Relaxed structures: amorphous SiO2/HfO2 with an oxide layer of 75% Ti and 25% Nd

Each slab has the added oxide between SiO2 below and HfO2 above. Learned potentials melted, quenched and relaxed it. DFT then relaxed only its middle, for up to 12 steps.

A slab (Hf24Nd2O111Si24Ti6), relaxed in r2SCAN:
167
Lattice="10.5 0 0 0 10.5 0 0 0 29" pbc="T T F"
O 7.008 1.477 5.262
O 7.602 4.289 5.295
O 7.91 9.407 5.347
O 3.692 1.853 5.462
O 8.846 6.849 5.52
O 3.615 4.779 5.562
O 2.352 7.379 5.638
O 5.194 10.15 5.666
O 0.074 8.82 5.87
Si 6.789 10.482 5.906
Si 7.038 2.917 6.032
O 2.514 9.981 5.964
Si 9.007 8.393 6.073
Si 3.836 0.393 6.216
Si 3.943 3.288 6.216
Si 7.943 5.652 6.167
Si 2.973 6.073 6.385
Si 1.629 8.667 6.358
O 6.534 6.389 6.479
O 5.534 3.272 6.572
O 1.665 5.462 7.136
O 8.116 2.613 7.197
O 2.869 3.189 7.446
O 4.109 6.675 7.391
O 8.678 5.124 7.531
O 6.96 10.434 7.527
O 0.127 3.354 7.75
O 8.649 8.45 7.671
O 3.984 0.674 7.821
Si 5.672 6.67 7.811
Si 1.584 4.051 7.914
Si 9.042 3.619 8.045
O 1.655 8.47 7.984
Si 7.398 9.168 8.447
O 10.382 0.143 8.541
O 6.181 8.06 8.506
O 5.913 5.393 8.779
Si 1.069 9.557 9.034
Si 3.83 0.257 9.385
O 1.784 4.276 9.53
O 8.7 3.393 9.58
O 2.264 10.43 9.652
O 7.964 9.792 9.81
O 4.665 9.47 9.87
Si 9.524 10.225 9.885
O 0.038 8.941 10.162
O 4.319 1.411 10.417
Si 5.501 5.547 10.401
O 4.167 4.648 10.602
O 5.078 7.065 10.762
Si 2.623 4.27 10.901
O 9.597 0.84 11.07
Si 4.787 8.575 11.231
Nd 7.547 2.918 11.318
O 6.717 5.059 11.341
O 2.658 2.843 11.699
Si 3.86 1.778 11.965
O 1.902 5.246 12.011
O 3.352 8.66 11.986
O 6.058 9.146 12.077
O 0.92 9.987 12.417
Si 9.948 0.099 12.528
O 8.663 9.6 12.62
O 5.207 2.379 12.657
O 3.269 0.551 12.863
O 8.858 3.791 12.865
Si 2.429 9.624 12.944
Si 7.133 9.612 13.221
Nd 8.075 6.196 13.411
O 9.871 1.227 13.65
Si 2.041 4.889 13.591
O 5.527 6.675 13.738
O 10.015 7.355 13.734
O 6.755 0.568 13.762
O 3.623 4.601 13.847
O 1.043 3.721 14.145
Ti 9.626 2.886 14.299
O 7.222 8.456 14.343
O 2.135 8.816 14.303
Ti 6.055 2.175 14.426
Si 4.904 5.358 14.443
O 6.127 4.252 14.455
O 1.647 5.971 14.747
Ti 0.651 7.804 14.955
O 7.836 2.597 15.114
O 9.343 4.802 15.123
Ti 5.958 7.648 15.502
O 7.389 6.279 15.667
O 5.035 2.205 15.822
Ti 0.512 4.725 15.9
O 4.682 6.028 15.924
O 5.035 9.142 15.876
O 10.333 9.135 15.919
O 10.412 2.761 16.104
Hf 7.524 4.376 16.114
O 0.223 6.509 16.581
O 6.1 4.236 17.584
O 6.097 7.631 17.577
Hf 9.828 9.559 17.74
O 3.53 0.745 17.783
O 6.03 0.68 17.773
O 8.706 0.809 17.756
O 8.644 4.017 17.777
O 3.558 4.202 17.831
O 0.699 4.41 17.8
Hf 4.82 9.499 17.835
Hf 4.845 2.39 17.92
O 3.573 7.673 17.858
O 8.796 7.704 17.898
Hf 4.786 5.938 18.022
Hf 10.076 2.399 18.091
O 0.695 0.488 18.222
Ti 10.223 6.46 18.386
O 0.635 8.217 18.63
Hf 7.381 0.683 19.31
Hf 2.301 0.868 19.346
Hf 2.176 4.258 19.301
Hf 7.377 7.713 19.307
Hf 7.414 4.181 19.372
Hf 2.366 7.665 19.409
O 6.255 2.503 19.459
O 1.071 2.568 19.492
O 6.279 5.934 19.486
O 6.176 9.379 19.455
O 1.099 6.023 19.619
O 3.583 2.477 19.753
O 8.803 2.464 19.811
O 3.596 5.946 19.788
O 8.864 5.946 19.751
O 3.291 9.517 19.757
O 8.742 9.519 19.757
O 2.393 0.737 21.463
O 7.643 0.719 21.463
O 2.394 4.23 21.457
O 7.643 4.22 21.457
O 2.393 7.739 21.46
O 7.643 7.723 21.461
O 4.923 0.728 21.656
O 10.173 0.73 21.659
O 4.922 4.228 21.653
O 10.172 4.227 21.659
O 4.922 7.731 21.655
O 10.171 7.732 21.66
Hf 3.807 2.478 21.942
Hf 9.058 2.477 21.944
Hf 3.811 5.979 21.938
Hf 9.06 5.976 21.944
Hf 3.806 9.48 21.945
Hf 9.056 9.479 21.947
Hf 6.392 0.723 23.047
Hf 1.148 4.23 23.045
Hf 6.395 4.222 23.043
Hf 1.145 7.733 23.047
Hf 6.394 7.723 23.046
Hf 1.143 0.732 23.05
O 2.441 2.486 23.419
O 7.687 2.471 23.415
O 2.444 5.983 23.411
O 7.692 5.967 23.416
O 2.439 9.484 23.42
O 7.687 9.468 23.421
O 5.246 2.476 23.47
O 10.498 2.482 23.475
O 0.003 5.982 23.47
O 5.25 5.976 23.467
O 5.245 9.476 23.473
O 10.496 9.484 23.476

A slab (Hf24Nd2O111Si24Ti6), relaxed in r2SCAN:
167
Lattice="10.5 0 0 0 10.5 0 0 0 29" pbc="T T F"
O 0.666 5.363 5.137
O 9.705 2.914 5.219
O 2.442 7.147 5.506
O 10.183 0.298 5.646
O 4.953 0.424 5.577
O 7.594 1.298 5.657
O 0.193 8.203 5.743
O 2.316 9.972 5.743
Si 9.18 1.547 5.995
Si 10.303 4.247 5.952
O 4.221 5.457 5.985
Si 0.956 6.766 5.96
O 5.508 2.968 6.112
O 6.653 5.391 6.25
O 4.506 8.368 6.205
Si 0.749 9.684 6.209
Si 6.073 1.426 6.259
Si 3.874 9.891 6.28
O 9.153 5.271 6.411
Si 3.725 6.947 6.442
Si 5.353 4.503 6.629
O 0.578 3.699 7.273
Si 7.882 5.614 7.256
O 9.308 1.839 7.594
O 0.909 6.389 7.559
O 6.154 0.969 7.825
O 0.769 9.697 7.842
O 3.804 10.355 7.844
O 7.91 7.113 7.906
O 3.369 6.848 8.039
O 5.13 4.514 8.251
Si 10.492 2.656 8.369
O 7.689 4.542 8.477
O 1.204 1.643 8.747
Si 2.011 6.292 8.745
Si 4.909 0.551 8.794
Si 0.733 0.136 9.144
Si 6.302 4.66 9.364
O 4.309 1.869 9.51
O 2.024 4.871 9.518
Si 7.652 7.163 9.54
O 9.865 3.393 9.628
O 9.711 0.26 9.715
O 7.416 8.714 9.798
O 6.367 6.199 9.911
O 1.939 7.378 9.976
O 5.314 10.097 10.025
O 1.615 10.154 10.403
O 6.038 3.563 10.521
O 8.827 6.713 10.561
Si 6.635 9.655 10.82
Si 4.707 2.668 10.862
Si 2.193 4.514 11.113
O 7.592 0.377 11.237
Si 9.188 0.504 11.23
Si 9.899 3.393 11.235
O 3.5 3.628 11.287
Si 2.495 7.374 11.499
O 0.915 3.724 11.667
O 9.551 1.948 11.816
O 8.794 4.406 11.774
O 4.032 7.79 11.867
O 2.375 5.85 12.005
Si 8.857 6.008 12.045
Si 1.155 9.907 11.953
O 4.841 1.634 12.116
O 6.296 8.902 12.197
O 10.046 9.977 12.153
O 1.618 8.429 12.322
O 10.256 6.338 12.726
O 1.939 0.527 12.83
O 7.651 6.356 13.049
Si 4.99 8.436 12.988
Ti 3.668 0.846 13.302
O 5.465 4.651 13.752
O 4.345 9.687 13.825
Ti 0.663 6.081 14.307
O 5.406 7.581 14.327
Ti 6.424 5.915 14.352
O 1.534 4.593 14.54
O 3.572 1.819 14.736
O 1.716 7.583 14.719
O 7.527 2.25 15.349
Nd 5.4 3.166 15.513
O 10.061 6.298 15.719
Nd 1.615 2.758 15.865
O 9.977 3.7 16.016
Ti 4.839 8.789 15.965
O 6.607 5.282 16.063
O 3.189 9.622 16.275
O 6.127 9.939 16.316
O 3.785 7.169 16.431
Ti 2.149 7.855 16.375
O 10.325 1.046 16.485
Ti 8.84 2.331 16.452
O 3.457 3.925 16.655
Hf 10.054 5.304 17.412
O 1.506 6.459 17.595
O 5.833 3.265 17.811
O 8.23 1.137 17.941
O 8.375 6.374 17.852
O 1.265 9.026 17.884
O 8.522 3.745 17.972
O 1.174 3.965 18.041
Hf 3.029 5.112 18.133
O 4.944 8.764 18.067
O 8.445 9.153 18.1
Hf 6.81 5.099 18.173
Hf 10.067 10.419 18.154
Hf 3.154 10.184 18.267
O 1.924 1.221 18.363
O 4.924 5.783 18.384
Hf 6.623 10.28 18.378
O 4.718 0.884 18.454
Hf 5.17 2.558 19.513
O 10.227 6.511 19.478
Hf 8.493 7.656 19.503
O 10.145 1.31 19.597
Hf 8.417 2.496 19.608
Hf 1.223 2.69 19.594
Hf 4.956 7.453 19.627
Hf 1.306 7.691 19.561
O 3.028 6.604 19.744
O 3.221 3.613 19.784
O 6.782 6.547 19.766
O 6.726 1.284 19.881
O 6.749 3.881 20.044
O 6.626 9.053 20.008
O 10.212 9.083 20.011
O 3.081 9.201 20
O 10.087 3.764 20.126
O 1.415 2.675 21.692
O 4.918 2.673 21.688
O 8.416 2.677 21.687
O 1.424 7.926 21.674
O 4.918 7.924 21.685
O 8.417 7.926 21.678
O 1.423 5.2 21.877
O 4.921 5.2 21.878
O 8.421 5.204 21.875
O 1.421 10.455 21.871
O 4.922 10.451 21.884
O 8.419 10.454 21.878
Hf 3.171 4.085 22.171
Hf 6.671 4.087 22.166
Hf 10.169 4.089 22.172
Hf 3.17 9.337 22.163
Hf 6.671 9.338 22.168
Hf 10.17 9.341 22.157
Hf 1.42 1.42 23.272
Hf 4.921 1.423 23.273
Hf 8.421 1.425 23.271
Hf 1.423 6.677 23.261
Hf 4.922 6.671 23.268
Hf 8.422 6.676 23.263
O 3.17 2.717 23.647
O 6.668 2.718 23.642
O 10.164 2.721 23.649
O 3.165 7.969 23.638
O 6.674 7.966 23.64
O 10.172 7.972 23.628
O 3.167 0.275 23.692
O 6.673 0.275 23.699
O 10.173 0.277 23.689
O 3.173 5.527 23.693
O 6.672 5.525 23.691
O 10.172 5.532 23.691

A slab (Hf24Nd2O111Si24Ti6), relaxed in r2SCAN:
167
Lattice="10.5 0 0 0 10.5 0 0 0 29" pbc="T T F"
O 9.567 7.525 5.043
O 6.724 8.22 5.022
O 1.742 6.793 5.499
O 4.538 7.1 5.543
Si 8.147 7.855 5.811
Si 0.199 6.823 6.021
Si 5.357 8.448 5.96
O 7.968 3.675 6.191
O 10.166 5.298 6.271
Si 3.17 6.574 6.271
O 4.016 9.436 6.302
O 6.979 1.038 6.484
O 5.403 3.307 6.472
O 3.407 5.007 6.523
O 8.493 9.266 6.593
O 7.877 6.436 6.656
Si 6.842 2.643 6.819
Si 8.683 5.002 6.877
O 6.141 8.973 7.317
Si 7.304 10.127 7.305
Si 4.506 4.257 7.438
O 0.11 7.643 7.423
O 3.148 7.397 7.676
Si 3.329 9.028 7.75
O 1.824 9.548 8
O 6.963 2.756 8.429
O 3.683 3.305 8.449
O 5.345 5.358 8.352
O 8.854 4.557 8.45
Si 0.592 8.653 8.587
O 7.638 0.006 8.831
O 9.391 1.949 9.077
O 4.172 9.455 9.066
O 10.077 9.801 9.07
Si 8.334 3.188 9.188
Si 9.034 0.429 9.556
O 0.943 7.703 9.834
Si 5.232 5.734 9.931
Si 3.483 3.304 10.045
O 4.549 7.148 10.147
O 1.903 3.221 10.246
Si 4.264 8.694 10.502
O 4.173 4.689 10.65
O 7.827 3.169 10.722
O 6.646 5.702 10.692
O 4.148 2.127 10.922
O 8.768 0.678 11.159
O 2.85 8.745 11.286
Si 1.421 7.983 11.355
O 5.4 9.221 11.507
Si 7.817 1.882 11.732
Si 1.25 2.882 11.702
O 10.268 3.549 11.694
O 9.096 5.946 11.732
O 6.352 1.208 11.857
O 1.292 1.306 11.954
Si 7.515 6.079 12.028
O 1.562 6.508 12.071
O 0.403 8.953 12.123
Si 4.912 1.776 12.306
Ti 0.12 5.227 12.395
O 7.245 7.604 12.454
O 1.942 3.915 12.755
Si 5.9 8.429 12.863
O 5.297 3.189 13.135
Ti 0.812 10.455 13.117
O 4.019 0.8 13.228
O 8.004 2.621 13.187
O 7.031 5.103 13.259
Nd 3.529 5.536 13.28
O 4.771 7.399 13.334
O 9.84 0.423 13.839
Si 6.802 3.58 13.774
O 6.358 9.54 13.978
O 10.309 5.341 14.16
O 1.901 9.385 14.398
O 1.645 1.415 14.755
Ti 3.183 0.566 14.892
O 2.287 5.882 15.117
Si 7.33 9.831 15.238
O 7.807 0.913 15.318
O 6.744 3.372 15.359
Si 0.745 5.652 15.475
O 8.333 8.584 15.452
Nd 9.977 1.741 15.611
O 4.351 1.67 15.762
O 0.184 7.121 16.09
Ti 1.511 8.866 16.113
Hf 6.112 1.735 16.467
O 0.33 4.433 16.471
O 3.164 9.809 16.472
O 0.249 10.071 16.529
O 6.467 10.035 16.617
Ti 8.753 7.272 16.675
O 7.394 6.134 16.764
O 5.993 3.124 17.945
O 8.703 8.579 18.128
O 8.884 3.509 18.194
O 1.722 8.627 18.153
O 8.836 0.706 18.301
Hf 7.211 4.739 18.348
O 9.262 6.103 18.301
O 5.311 0.741 18.351
O 2.063 3.503 18.385
O 1.98 5.933 18.402
O 5.292 8.645 18.403
O 1.805 0.679 18.465
Hf 0.24 4.603 18.538
O 5.119 5.617 18.461
Hf 6.998 9.825 18.648
Hf 3.573 9.89 18.567
Hf 0.076 10.006 18.649
Ti 3.467 4.794 18.877
Hf 8.861 2.127 19.828
Hf 5.316 7.232 19.819
Hf 1.965 2.086 19.863
Hf 5.508 2.13 19.859
Hf 1.773 7.328 19.851
Hf 8.868 7.292 19.891
O 0.148 3.163 19.994
O 3.837 3.3 19.998
O 3.498 8.424 20.028
O 0.035 8.494 20.04
O 7.174 3.268 20.128
O 7.166 5.915 20.093
O 7.102 8.405 20.112
O 0.057 0.692 20.323
O 3.632 0.701 20.282
O 7.097 0.665 20.266
O 0.157 5.907 20.331
O 3.528 5.929 20.366
O 1.861 1.818 21.977
O 5.372 1.819 21.974
O 8.866 1.825 21.974
O 1.869 7.067 21.969
O 5.364 7.07 21.972
O 8.864 7.073 21.969
O 1.866 4.538 22.165
O 5.365 4.54 22.162
O 8.865 4.545 22.169
O 1.864 9.79 22.167
O 5.365 9.792 22.171
O 8.864 9.795 22.166
Hf 0.114 0.41 22.458
Hf 3.614 0.404 22.457
Hf 7.115 0.41 22.459
Hf 0.117 5.657 22.452
Hf 3.615 5.656 22.453
Hf 7.114 5.659 22.452
Hf 1.865 3.071 23.56
Hf 5.366 3.073 23.556
Hf 8.865 3.072 23.561
Hf 1.864 8.318 23.555
Hf 5.364 8.319 23.558
Hf 8.864 8.323 23.554
O 0.112 1.777 23.935
O 3.617 1.776 23.927
O 7.119 1.778 23.934
O 0.117 7.026 23.924
O 3.615 7.024 23.927
O 7.114 7.027 23.926
O 0.116 4.22 23.984
O 3.616 4.218 23.983
O 7.113 4.221 23.981
O 0.113 9.467 23.982
O 3.611 9.466 23.986
O 7.115 9.468 23.984

A slab (Hf24Nd2O111Si24Ti6), relaxed in r2SCAN:
167
Lattice="10.5 0 0 0 10.5 0 0 0 29" pbc="T T F"
O 8.241 4.316 5.112
O 5.349 4.508 5.245
O 0.232 5.026 5.231
O 10.277 2.437 5.634
O 2.716 5.594 5.645
O 0.695 7.567 5.702
Si 9.689 3.949 5.818
Si 6.854 4.629 5.927
O 0.072 10.287 5.88
Si 1.188 6.043 6.049
O 8.18 1.117 6.074
O 2.595 9.152 6.061
Si 3.985 4.705 6.17
O 5.634 1.477 6.294
Si 9.772 1.103 6.432
O 3.477 3.138 6.409
O 6.851 6.189 6.437
Si 0.996 9.025 6.368
O 5.046 8.304 6.873
Si 7.044 1.832 6.989
Si 4.295 1.884 7.106
O 6.988 3.467 7.078
Si 3.743 9.258 7.21
O 3.729 0.395 7.423
O 9.613 4.097 7.445
O 4.532 5.652 7.421
Si 5.669 6.847 7.376
O 0.929 5.877 7.66
O 0.747 9.041 7.979
O 9.845 1.242 8.083
O 7.288 1.22 8.485
O 4.702 2.615 8.491
Si 10.188 5.199 8.483
O 3.22 8.6 8.603
O 8.946 6.193 8.768
O 6.398 7.083 8.801
Si 8.73 1.111 9.219
Si 1.718 8.767 9.257
O 6.739 4.482 9.357
Si 7.423 5.987 9.445
Si 5.383 3.594 9.655
O 0.191 4.365 9.796
O 8.94 10.214 9.97
O 1.273 7.445 10.063
O 8.972 2.35 10.271
O 4.363 4.678 10.328
O 1.593 9.982 10.302
O 1.139 2.002 10.654
Si 10.41 3.044 10.723
O 5.679 2.583 10.941
O 7.484 6.342 11.003
O 3.595 0.891 11.086
Si 1.979 0.723 11.244
Si 8.528 10.026 11.534
Ti 1.115 6.733 11.73
O 7.081 0.118 11.784
Si 4.453 1.956 11.941
Si 3.826 4.685 11.875
O 8.821 8.501 11.892
O 2.57 5.655 11.975
O 9.887 6.149 11.963
Si 8.499 6.948 12.091
O 3.383 3.163 12.204
O 10.115 3.464 12.245
O 9.492 0.513 12.451
O 1.741 0.504 12.838
Nd 7.369 2.049 12.8
O 4.965 5.029 13.016
O 1.356 7.912 13.004
O 5.244 1.587 13.263
O 7.786 6.78 13.516
Ti 10.289 4.034 13.979
Ti 9.976 0.729 14.236
O 0.896 5.391 14.189
O 8.435 4.314 14.258
Ti 2.229 10.319 14.535
O 0.095 2.374 14.665
Si 4.839 5.117 14.662
Si 7.803 5.751 14.744
Hf 2.017 7.095 14.742
O 8.217 0.721 14.789
O 3.041 8.815 14.91
O 3.681 6.139 15.058
O 0.491 10.06 15.117
O 4.487 3.693 15.342
O 6.293 5.558 15.269
O 2.863 1.067 15.626
O 8.768 6.383 15.874
O 6.505 8.757 15.874
Ti 7.084 10.341 16.091
O 0.784 7.334 16.325
O 5.769 1.113 16.53
Hf 4.087 2.254 16.544
Si 10.139 6.213 16.708
O 0.194 4.71 16.756
O 7.685 10.191 17.827
O 2.413 2.561 18.009
Nd 6.193 7.756 18.043
O 9.887 6.681 18.244
O 2.295 9.627 18.318
O 4.953 2.713 18.381
O 4.919 5.78 18.384
O 7.463 5.761 18.372
O 10.301 9.688 18.409
O 10.346 2.484 18.466
O 7.412 2.845 18.48
Hf 1.094 4.195 18.538
O 2.02 6.091 18.457
O 5.085 9.825 18.469
Hf 1.066 0.808 18.741
Hf 6.282 1.017 18.72
Hf 1.09 7.967 18.703
Ti 6.38 4.414 18.994
O 7.776 8.015 19.767
Hf 8.89 2.685 19.898
Hf 3.611 6.105 19.875
Hf 8.77 6.211 19.915
Hf 3.717 9.578 19.888
Hf 8.919 9.667 19.866
Hf 3.652 2.63 19.961
O 2.519 0.924 20.116
O 7.795 0.884 20.101
O 2.496 4.259 20.084
O 10.243 4.5 20.107
O 2.497 7.894 20.137
O 4.962 7.83 20.273
O 10.33 0.859 20.384
O 5.065 0.994 20.387
O 5.055 4.331 20.412
O 7.695 4.42 20.39
O 10.296 7.911 20.367
O 9.147 2.647 22.019
O 3.898 2.653 22.018
O 3.896 6.148 22.018
O 9.146 6.151 22.018
O 3.896 9.647 22.017
O 9.146 9.649 22.019
O 1.177 2.648 22.214
O 6.425 2.648 22.216
O 1.175 6.144 22.215
O 6.425 6.15 22.213
O 1.173 9.647 22.215
O 6.426 9.649 22.215
Hf 0.062 0.898 22.501
Hf 5.314 0.898 22.499
Hf 0.062 4.396 22.501
Hf 5.311 4.399 22.501
Hf 0.061 7.896 22.5
Hf 5.311 7.9 22.5
Hf 2.649 2.648 23.605
Hf 7.899 2.648 23.605
Hf 2.649 6.145 23.605
Hf 7.897 6.149 23.604
Hf 2.648 9.646 23.602
Hf 7.9 9.648 23.606
O 1.504 0.898 24.027
O 3.946 0.9 23.97
O 6.753 0.898 24.03
O 9.196 0.901 23.976
O 1.502 4.396 24.031
O 3.945 4.401 23.977
O 6.752 4.4 24.028
O 9.193 4.399 23.973
O 1.505 7.896 24.025
O 3.946 7.898 23.975
O 6.754 7.901 24.027
O 9.197 7.899 23.977

A slab (Hf24Nd2O111Si24Ti6), relaxed in r2SCAN:
167
Lattice="10.5 0 0 0 10.5 0 0 0 29" pbc="T T F"
O 6.974 1.133 5.135
O 4.211 0.313 5.315
O 9.504 0.503 5.325
O 8.792 3.213 5.325
O 1.548 0.157 5.359
Si 8.408 1.641 5.723
O 10.424 8.464 5.853
Si 5.689 0.572 5.985
Si 2.854 0.858 6.031
O 9.564 5.928 5.973
Si 0.152 10.073 6.018
O 3.076 2.492 6.106
Si 8.686 4.574 6.27
O 7.142 5.053 6.251
O 6.045 9.573 6.48
Si 9.586 7.378 6.75
O 8.088 7.968 6.849
O 4.683 4.481 6.868
O 5.433 1.809 7.022
Si 4.251 2.934 7.168
Si 5.97 5.375 7.315
O 8.391 1.663 7.358
O 5.741 6.997 7.394
Si 6.633 8.383 7.392
O 2.651 0.529 7.641
O 0.504 2.255 7.696
O 0.215 10.229 7.654
O 9.149 4.119 7.764
Si 9.465 2.589 8.16
Si 1.196 0.878 8.275
O 10.138 7.206 8.283
O 3.826 2.789 8.707
O 6.43 4.784 8.751
O 6.766 9.087 8.835
O 9.275 2.237 9.689
Si 10.157 6.7 9.819
O 0.877 0.682 9.897
O 0.445 5.264 9.875
O 8.56 6.476 10.062
O 8.821 10.121 10.109
Si 3.654 3.164 10.238
Si 7.266 9.642 10.268
Si 9.771 0.879 10.42
Si 6.121 4.554 10.35
O 2.087 3.242 10.54
O 4.5 4.503 10.525
O 6.426 0.41 10.871
O 6.601 3.081 10.918
O 0.178 7.644 11.01
O 4.257 1.904 11.126
Si 1.231 4.542 11.091
O 7.141 8.393 11.285
O 6.595 5.721 11.378
Si 7.755 6.89 11.391
O 3.371 8.719 11.544
Si 5.87 1.764 11.572
O 2.315 5.5 11.734
O 9.658 1.321 11.925
Nd 2.512 0.167 12.084
O 0.157 3.866 12.088
Hf 3.13 7.099 12.546
O 8.658 6.844 12.726
O 0.492 9.758 12.761
Si 10.296 2.488 12.863
Ti 10.473 8.044 12.957
O 5.817 1.696 13.176
O 1 1.761 13.611
O 1.547 7.452 13.571
O 8.974 2.943 13.715
O 4.601 6.688 13.794
O 2.752 10.234 14.242
Nd 8.303 5.4 14.542
O 9.921 8.586 14.702
Si 5.648 1.937 14.832
O 10.42 5.745 14.813
Hf 0.663 10.404 14.876
O 4.832 3.296 15.139
Si 8.758 2.336 15.256
O 7.161 2.157 15.373
Si 4.901 6.982 15.351
O 9.53 0.969 15.497
O 4.928 0.699 15.568
O 6.553 6.799 15.569
O 4.362 8.441 15.791
O 2.077 3.705 15.903
O 9.262 3.656 16.044
Ti 3.468 10.083 15.971
O 1.473 8.928 16.115
Ti 0.527 4.635 16.193
Ti 0.279 7.558 16.198
O 1.863 0.824 16.35
O 4.411 5.805 16.357
Ti 3.738 3.919 16.537
O 1.56 6.274 16.511
O 8.796 6.621 16.563
Si 7.303 6.63 17.097
O 6.712 5.281 17.828
O 3.956 2.611 17.86
O 0.283 4.791 17.993
O 6.554 7.73 18.018
O 3.641 10.43 18.023
O 0.137 7.637 18.09
O 10.139 10.247 18.134
O 3.278 4.96 18.249
O 6.79 10.406 18.243
Hf 1.327 0.899 18.3
O 10.257 2.224 18.285
O 6.841 2.34 18.343
O 3.324 7.533 18.403
Hf 4.945 6.257 18.596
Ti 5.262 0.997 18.683
Hf 8.531 1.027 18.651
Hf 1.633 6.27 18.661
Hf 10.339 3.707 19.718
Hf 7.008 3.813 19.707
Hf 10.243 8.825 19.709
Hf 6.905 8.894 19.749
Hf 3.377 9.023 19.735
O 1.602 10 19.733
Hf 3.365 3.551 19.752
O 8.689 4.781 19.759
O 1.788 2.202 19.937
O 5.164 4.772 19.924
O 5.122 10.11 20.012
O 1.616 4.784 20.112
O 8.565 7.656 20.149
O 8.561 10.137 20.071
O 4.988 2.163 20.174
O 8.601 2.299 20.233
O 5.167 7.542 20.187
O 1.518 7.554 20.248
O 3.352 3.428 21.846
O 6.864 3.426 21.849
O 10.36 3.428 21.849
O 3.356 8.675 21.841
O 6.864 8.676 21.843
O 10.359 8.676 21.842
O 3.355 0.899 22.041
O 6.86 0.898 22.038
O 10.357 0.9 22.043
O 3.358 6.148 22.041
O 6.856 6.146 22.037
O 10.356 6.147 22.042
Hf 1.606 2.015 22.332
Hf 5.107 2.013 22.325
Hf 8.609 2.017 22.33
Hf 1.606 7.262 22.323
Hf 5.108 7.263 22.326
Hf 8.607 7.264 22.324
Hf 3.356 4.676 23.433
Hf 6.857 4.679 23.432
Hf 10.356 4.677 23.435
Hf 3.356 9.924 23.428
Hf 6.859 9.927 23.428
Hf 10.357 9.924 23.429
O 1.609 3.38 23.809
O 5.104 3.381 23.797
O 8.612 3.382 23.807
O 1.609 8.627 23.798
O 5.108 8.631 23.796
O 8.61 8.63 23.799
O 1.606 0.57 23.858
O 5.108 0.572 23.851
O 8.607 0.574 23.857
O 1.605 5.824 23.856
O 5.108 5.824 23.859
O 8.603 5.825 23.855
